Relaxed crystal structures

BaMo3O10 (P21/c), relaxed in r2SCANh:
{"group": "P2_1/c", "cell": {"a": 7.054, "b": 7.543, "c": 15.12, "beta": 106.34}, "sites": [["Ba", "4e", 0.178, 0.1276, 0.3167], ["Mo", "4e", 0.2825, 0.1362, 0.6], ["Mo", "4e", 0.3299, 0.6465, 0.6349], ["Mo", "4e", 0.3479, 0.6275, 0.4149], ["O", "4e", 0.1091, 0.1467, 0.6607], ["O", "4e", 0.1115, 0.6119, 0.6613], ["O", "4e", 0.1472, 0.1292, 0.4881], ["O", "4e", 0.189, 0.6155, 0.3072], ["O", "4e", 0.1971, 0.6361, 0.4909], ["O", "4e", 0.3451, 0.6133, 0.1195], ["O", "4e", 0.3669, 0.1205, 0.1146], ["O", "4e", 0.4316, 0.1128, 0.929], ["O", "4e", 0.4333, 0.6395, 0.9156], ["O", "4e", 0.4966, 0.1343, 0.758]]}

SrMo3O10 (P21/c), relaxed in r2SCANh:
{"group": "P2_1/c", "cell": {"a": 7.005, "b": 7.482, "c": 14.768, "beta": 107.73}, "sites": [["Sr", "4e", 0.1694, 0.1498, 0.315], ["Mo", "4e", 0.2753, 0.1392, 0.598], ["Mo", "4e", 0.3311, 0.647, 0.6361], ["Mo", "4e", 0.3455, 0.6286, 0.4126], ["O", "4e", 0.0953, 0.1597, 0.6548], ["O", "4e", 0.128, 0.6004, 0.6745], ["O", "4e", 0.1457, 0.1362, 0.4801], ["O", "4e", 0.1813, 0.6054, 0.3015], ["O", "4e", 0.194, 0.6366, 0.4902], ["O", "4e", 0.3278, 0.61, 0.1185], ["O", "4e", 0.3709, 0.1173, 0.1143], ["O", "4e", 0.4282, 0.1165, 0.9297], ["O", "4e", 0.4275, 0.6369, 0.9087], ["O", "4e", 0.4721, 0.1481, 0.7586]]}

RaW3O10 (P21/c), relaxed in r2SCANh:
{"group": "P2_1/c", "cell": {"a": 7.295, "b": 7.583, "c": 15.222, "beta": 106.39}, "sites": [["Ra", "4e", 0.1635, 0.1253, 0.3189], ["W", "4e", 0.2953, 0.1286, 0.6077], ["W", "4e", 0.3333, 0.6384, 0.635], ["W", "4e", 0.3564, 0.6295, 0.4183], ["O", "4e", 0.1214, 0.1499, 0.6658], ["O", "4e", 0.1197, 0.6092, 0.6617], ["O", "4e", 0.1594, 0.1259, 0.4956], ["O", "4e", 0.1942, 0.6168, 0.3121], ["O", "4e", 0.208, 0.6383, 0.4949], ["O", "4e", 0.3475, 0.6174, 0.1233], ["O", "4e", 0.3749, 0.1205, 0.1158], ["O", "4e", 0.4354, 0.1121, 0.9305], ["O", "4e", 0.4373, 0.6388, 0.9168], ["O", "4e", 0.4985, 0.1309, 0.7555]]}

RaMo3O10 (P21/c), relaxed in r2SCANh:
{"group": "P2_1/c", "cell": {"a": 7.141, "b": 7.562, "c": 15.313, "beta": 105.54}, "sites": [["Ra", "4e", 0.1779, 0.1226, 0.3161], ["Mo", "4e", 0.2855, 0.1359, 0.5999], ["Mo", "4e", 0.3318, 0.647, 0.6345], ["Mo", "4e", 0.3509, 0.628, 0.4161], ["O", "4e", 0.1177, 0.1432, 0.6627], ["O", "4e", 0.1121, 0.6137, 0.6575], ["O", "4e", 0.1486, 0.1286, 0.4913], ["O", "4e", 0.1941, 0.6206, 0.3108], ["O", "4e", 0.2026, 0.6366, 0.4918], ["O", "4e", 0.349, 0.6137, 0.1195], ["O", "4e", 0.3671, 0.1217, 0.1146], ["O", "4e", 0.4332, 0.111, 0.9286], ["O", "4e", 0.4376, 0.6399, 0.9185], ["O", "4e", 0.505, 0.1317, 0.7591]]}

BaW3O10 (P21/c), relaxed in r2SCANh:
{"group": "P2_1/c", "cell": {"a": 7.19, "b": 7.567, "c": 15.045, "beta": 107.04}, "sites": [["Ba", "4e", 0.1635, 0.131, 0.318], ["W", "4e", 0.2894, 0.1307, 0.6063], ["W", "4e", 0.3304, 0.6399, 0.6348], ["W", "4e", 0.354, 0.6292, 0.417], ["O", "4e", 0.1101, 0.1529, 0.6625], ["O", "4e", 0.1188, 0.6076, 0.6655], ["O", "4e", 0.1558, 0.1289, 0.4912], ["O", "4e", 0.1906, 0.6115, 0.3084], ["O", "4e", 0.2016, 0.6379, 0.4933], ["O", "4e", 0.3407, 0.6158, 0.1223], ["O", "4e", 0.373, 0.1192, 0.1155], ["O", "4e", 0.4346, 0.1138, 0.931], ["O", "4e", 0.4338, 0.6384, 0.914], ["O", "4e", 0.4902, 0.1351, 0.7557]]}
